Relaxed structures from a DFT study of NEt3 adsorbed on bare Cu2O(111)

They can include metastable forms and reference structures, such as a clean host or a free molecule. Learned potentials proposed many of the starting structures, and made any amorphous part.

A slab (C6Cu64H15NO32), relaxed in r2SCAN+rVV10 with the first 48 atoms held:
118
Lattice="11.9648 0 0 -5.9824 10.3618 0 0 0 30" pbc="T T F"
O 3.5 1.739 5
O 9.482 1.739 5
O 0.509 6.92 5
O 6.491 6.92 5
Cu -1.04 2.603 5.627
Cu 4.942 2.603 5.627
Cu -4.031 7.784 5.627
Cu 1.951 7.784 5.627
Cu 3.378 0.077 5.687
Cu 9.361 0.077 5.687
Cu 2.124 2.662 5.716
Cu 8.107 2.662 5.716
Cu 0.387 5.258 5.687
Cu 6.369 5.258 5.687
Cu -0.867 7.843 5.716
Cu 5.116 7.843 5.716
O 0.505 3.472 6.111
O 6.487 3.472 6.111
O -2.486 8.653 6.111
O 3.496 8.653 6.111
Cu -2.011 4.684 6.224
Cu 3.971 4.684 6.224
Cu -5.002 9.865 6.224
Cu 0.98 9.865 6.224
O -0.15 0.395 7.472
O 5.833 0.395 7.472
O -3.141 5.576 7.472
O 2.841 5.576 7.472
Cu 0.05 3.676 7.914
Cu 6.032 3.676 7.914
Cu -2.941 8.857 7.914
Cu 3.041 8.857 7.914
Cu 1.334 1.229 8.211
Cu 4.325 1.218 8.158
Cu 7.316 1.229 8.211
Cu 10.307 1.218 8.158
Cu -1.658 6.41 8.211
Cu 1.334 6.399 8.158
Cu 4.325 6.41 8.211
Cu 7.316 6.399 8.158
Cu 2.772 3.872 8.253
Cu 8.754 3.872 8.253
Cu -0.219 9.053 8.253
Cu 5.763 9.053 8.253
O 2.842 2.11 8.836
O 8.824 2.11 8.836
O -0.149 7.291 8.836
O 5.833 7.291 8.836
O -0.347 3.772 9.736
O 5.776 3.96 9.738
O 2.735 9.092 9.742
O -3.173 8.741 9.76
Cu 1.18 4.708 10.252
Cu -1.758 9.835 10.286
Cu 4.339 9.865 10.291
Cu -0.196 2.032 10.371
Cu 5.729 2.227 10.402
Cu 4.25 4.815 10.362
Cu 2.711 7.368 10.417
Cu -4.621 9.67 10.446
Cu 1.23 9.983 10.357
Cu -1.8 4.566 10.597
Cu 7.262 4.692 10.608
Cu -3.186 7.059 10.595
Cu 2.805 1.851 10.657
Cu 8.62 2.087 10.652
Cu -0.166 7.031 10.652
Cu 5.692 7.303 10.659
O -0.09 0.296 11.011
O 5.671 0.469 10.954
O 2.675 5.608 10.95
O 8.754 5.401 11.492
Cu 2.447 4.421 12.401
Cu -0.409 9.659 12.435
O 2.821 1.529 12.484
O 8.421 2.051 12.48
O -0.071 6.664 12.465
O 5.532 7.379 12.49
Cu 10.829 0.274 12.592
Cu 6.883 3.054 12.745
Cu 5.42 5.544 12.749
Cu 7.276 7.983 12.716
Cu 10.144 2.639 12.839
Cu -0.056 4.837 12.804
Cu -2.972 10.096 12.844
Cu 8.43 0.264 12.939
Cu 1.257 2.393 12.94
Cu 4.133 2.756 12.874
Cu -1.607 7.612 12.876
Cu 1.219 7.903 12.902
Cu 3.992 8.302 12.892
O 5.417 3.872 13.437
Cu 8.696 5.218 13.366
O -0.244 3.184 13.539
O -3.096 8.417 13.484
O 2.477 8.964 13.627
H 6.678 6.93 14.713
H 8.059 2.509 14.775
H -0.734 5.979 14.78
H 6.689 4.434 15.342
N 8.671 5.14 15.348
H -1.702 3.762 15.369
H -2.918 7.206 15.423
C 6.579 6.536 15.729
C 8.479 2.63 15.776
C -1.041 6.236 15.799
C 9.312 3.891 15.888
C 7.264 5.194 15.871
C -2.549 6.311 15.923
H 5.512 6.407 15.923
H 9.12 1.768 15.966
H -0.618 7.216 16.026
H 6.963 7.288 16.418
H 7.656 2.604 16.489
H -0.592 5.507 16.472
H 9.533 4.08 16.948
H 7.306 4.916 16.934
H -2.823 6.373 16.987

A slab (C6Cu64H15NO32), relaxed in r2SCAN+rVV10 with the first 48 atoms held:
118
Lattice="11.9648 0 0 -5.9824 10.3618 0 0 0 30" pbc="T T F"
O 3.5 1.739 5
O 9.482 1.739 5
O 0.509 6.92 5
O 6.491 6.92 5
Cu -1.04 2.603 5.627
Cu 4.942 2.603 5.627
Cu -4.031 7.784 5.627
Cu 1.951 7.784 5.627
Cu 3.378 0.077 5.687
Cu 9.361 0.077 5.687
Cu 2.124 2.662 5.716
Cu 8.107 2.662 5.716
Cu 0.387 5.258 5.687
Cu 6.369 5.258 5.687
Cu -0.867 7.843 5.716
Cu 5.116 7.843 5.716
O 0.505 3.472 6.111
O 6.487 3.472 6.111
O -2.486 8.653 6.111
O 3.496 8.653 6.111
Cu -2.011 4.684 6.224
Cu 3.971 4.684 6.224
Cu -5.002 9.865 6.224
Cu 0.98 9.865 6.224
O -0.15 0.395 7.472
O 5.833 0.395 7.472
O -3.141 5.576 7.472
O 2.841 5.576 7.472
Cu 0.05 3.676 7.914
Cu 6.032 3.676 7.914
Cu -2.941 8.857 7.914
Cu 3.041 8.857 7.914
Cu 1.334 1.229 8.211
Cu 4.325 1.218 8.158
Cu 7.316 1.229 8.211
Cu 10.307 1.218 8.158
Cu -1.658 6.41 8.211
Cu 1.334 6.399 8.158
Cu 4.325 6.41 8.211
Cu 7.316 6.399 8.158
Cu 2.772 3.872 8.253
Cu 8.754 3.872 8.253
Cu -0.219 9.053 8.253
Cu 5.763 9.053 8.253
O 2.842 2.11 8.836
O 8.824 2.11 8.836
O -0.149 7.291 8.836
O 5.833 7.291 8.836
O 5.728 3.912 9.741
O -3.327 8.956 9.738
O 2.759 9.141 9.733
O -0.184 3.575 9.759
Cu 1.234 4.66 10.292
Cu 7.331 4.687 10.288
Cu -1.803 9.891 10.262
Cu 5.702 2.192 10.422
Cu -1.634 4.5 10.449
Cu 4.222 4.803 10.354
Cu -3.186 7.217 10.374
Cu 2.727 7.412 10.404
Cu 1.244 10 10.374
Cu -0.202 1.888 10.581
Cu 5.618 7.254 10.649
Cu -4.791 9.75 10.577
Cu 4.253 9.871 10.58
Cu 2.825 1.844 10.656
Cu 8.68 2.128 10.661
Cu -0.184 7.046 10.658
O 5.662 0.439 10.972
O -3.088 5.483 11.019
O 2.683 5.654 10.955
O 11.731 0.218 11.448
Cu 2.61 4.493 12.443
Cu -0.565 9.642 12.442
O 2.917 1.483 12.478
O 8.527 2.217 12.494
O -0.17 6.75 12.488
O 5.4 7.216 12.475
Cu 7.814 5.453 12.589
Cu 10.273 2.828 12.69
Cu 3.876 8.251 12.733
Cu 8.423 0.391 12.785
Cu 0.025 4.952 12.829
Cu 7.122 7.817 12.82
Cu -3.075 10.032 12.842
Cu 1.393 2.452 12.856
Cu 4.207 2.717 12.929
Cu 6.981 3.121 12.91
Cu 5.417 5.432 12.948
Cu -1.744 7.598 12.933
Cu 1.137 7.979 12.886
Cu 5.647 10.29 13.303
O -0.095 3.266 13.448
O -3.263 8.363 13.525
O 2.429 9.08 13.463
O 5.467 3.777 13.652
H 9.877 1.834 14.717
H 4.692 7.692 14.782
H 1.707 0.547 15.14
H 0.47 1.799 15.173
H -4.85 8.62 15.216
N 5.733 10.194 15.285
H 3.69 9.808 15.494
C 0.784 0.864 15.638
C 5.207 7.741 15.746
C 9.914 1.551 15.773
C 6.22 8.867 15.793
C 10.399 0.129 15.937
H 5.728 6.791 15.888
H 8.898 1.623 16.165
H 10.534 2.285 16.288
H 4.448 7.829 16.523
H 6.53 9.004 16.834
H 4.502 10.242 17.002
C 1.06 1.101 17.118
H 1.74 1.952 17.192
H 1.545 0.258 17.608
H 0.159 1.356 17.677

A slab (C6Cu64H15NO32), relaxed in r2SCAN+rVV10 with the first 48 atoms held:
118
Lattice="11.9648 0 0 -5.9824 10.3618 0 0 0 30" pbc="T T F"
O 3.5 1.739 5
O 9.482 1.739 5
O 0.509 6.92 5
O 6.491 6.92 5
Cu -1.04 2.603 5.627
Cu 4.942 2.603 5.627
Cu -4.031 7.784 5.627
Cu 1.951 7.784 5.627
Cu 3.378 0.077 5.687
Cu 9.361 0.077 5.687
Cu 2.124 2.662 5.716
Cu 8.107 2.662 5.716
Cu 0.387 5.258 5.687
Cu 6.369 5.258 5.687
Cu -0.867 7.843 5.716
Cu 5.116 7.843 5.716
O 0.505 3.472 6.111
O 6.487 3.472 6.111
O -2.486 8.653 6.111
O 3.496 8.653 6.111
Cu -2.011 4.684 6.224
Cu 3.971 4.684 6.224
Cu -5.002 9.865 6.224
Cu 0.98 9.865 6.224
O -0.15 0.395 7.472
O 5.833 0.395 7.472
O -3.141 5.576 7.472
O 2.841 5.576 7.472
Cu 0.05 3.676 7.914
Cu 6.032 3.676 7.914
Cu -2.941 8.857 7.914
Cu 3.041 8.857 7.914
Cu 1.334 1.229 8.211
Cu 4.325 1.218 8.158
Cu 7.316 1.229 8.211
Cu 10.307 1.218 8.158
Cu -1.658 6.41 8.211
Cu 1.334 6.399 8.158
Cu 4.325 6.41 8.211
Cu 7.316 6.399 8.158
Cu 2.772 3.872 8.253
Cu 8.754 3.872 8.253
Cu -0.219 9.053 8.253
Cu 5.763 9.053 8.253
O 2.842 2.11 8.836
O 8.824 2.11 8.836
O -0.149 7.291 8.836
O 5.833 7.291 8.836
O 5.654 3.937 9.72
O 2.666 9.123 9.72
O -0.212 3.721 9.752
O -3.199 8.909 9.752
Cu 1.243 4.747 10.293
Cu 7.256 4.686 10.309
Cu -1.744 9.924 10.307
Cu 4.269 9.857 10.319
Cu -0.163 1.988 10.41
Cu 5.636 2.236 10.45
Cu 4.178 4.838 10.387
Cu -3.154 7.176 10.405
Cu 2.654 7.421 10.444
Cu 1.189 10.021 10.399
Cu -1.696 4.558 10.467
Cu -4.686 9.741 10.462
Cu 8.549 2.198 10.64
Cu 2.747 1.867 10.665
Cu -0.238 7.056 10.665
Cu 5.575 7.359 10.662
O 11.781 0.265 11.091
O 5.667 0.506 11.077
O 8.787 5.456 11.082
O 2.679 5.69 11.062
O 8.267 2.352 12.448
O 2.713 1.581 12.506
Cu 2.302 4.563 12.536
O -0.261 6.782 12.507
O 5.296 7.491 12.498
Cu 10.657 0.467 12.603
Cu 7.658 5.629 12.597
Cu -0.69 9.762 12.568
Cu 10.018 2.824 12.836
Cu 6.722 3.297 12.824
Cu 3.764 8.465 12.85
Cu 8.264 0.552 12.899
Cu 1.158 2.484 12.941
Cu 3.989 2.855 12.902
Cu -0.177 4.972 12.875
Cu 5.266 5.696 12.941
Cu -1.824 7.666 12.946
Cu 7.035 7.975 12.892
Cu 1.024 8.055 12.885
Cu -3.182 10.136 12.891
O -0.34 3.292 13.53
O 2.254 9.211 13.516
O 5.217 4.002 13.554
O -3.324 8.458 13.555
H 6.269 1.025 14.446
H 8.763 4.486 14.354
H 10.586 0.593 14.663
C 8.671 4.573 15.449
C 6.223 0.982 15.544
H 6.905 3.408 15.639
N 8.492 2.066 15.654
H 8.109 5.485 15.665
H 5.716 0.054 15.816
C 10.576 0.664 15.77
H -2.286 4.7 15.847
H 8.098 0.04 15.87
H 5.603 1.815 15.877
H -1.532 2.776 15.851
C 7.929 3.372 16.015
H -0.349 0.708 16.099
C 7.625 0.985 16.137
H 4.15 10.104 16.143
C 9.846 1.924 16.197
H 7.871 3.47 17.117
H 7.554 1.018 17.242
H 9.82 1.97 17.303
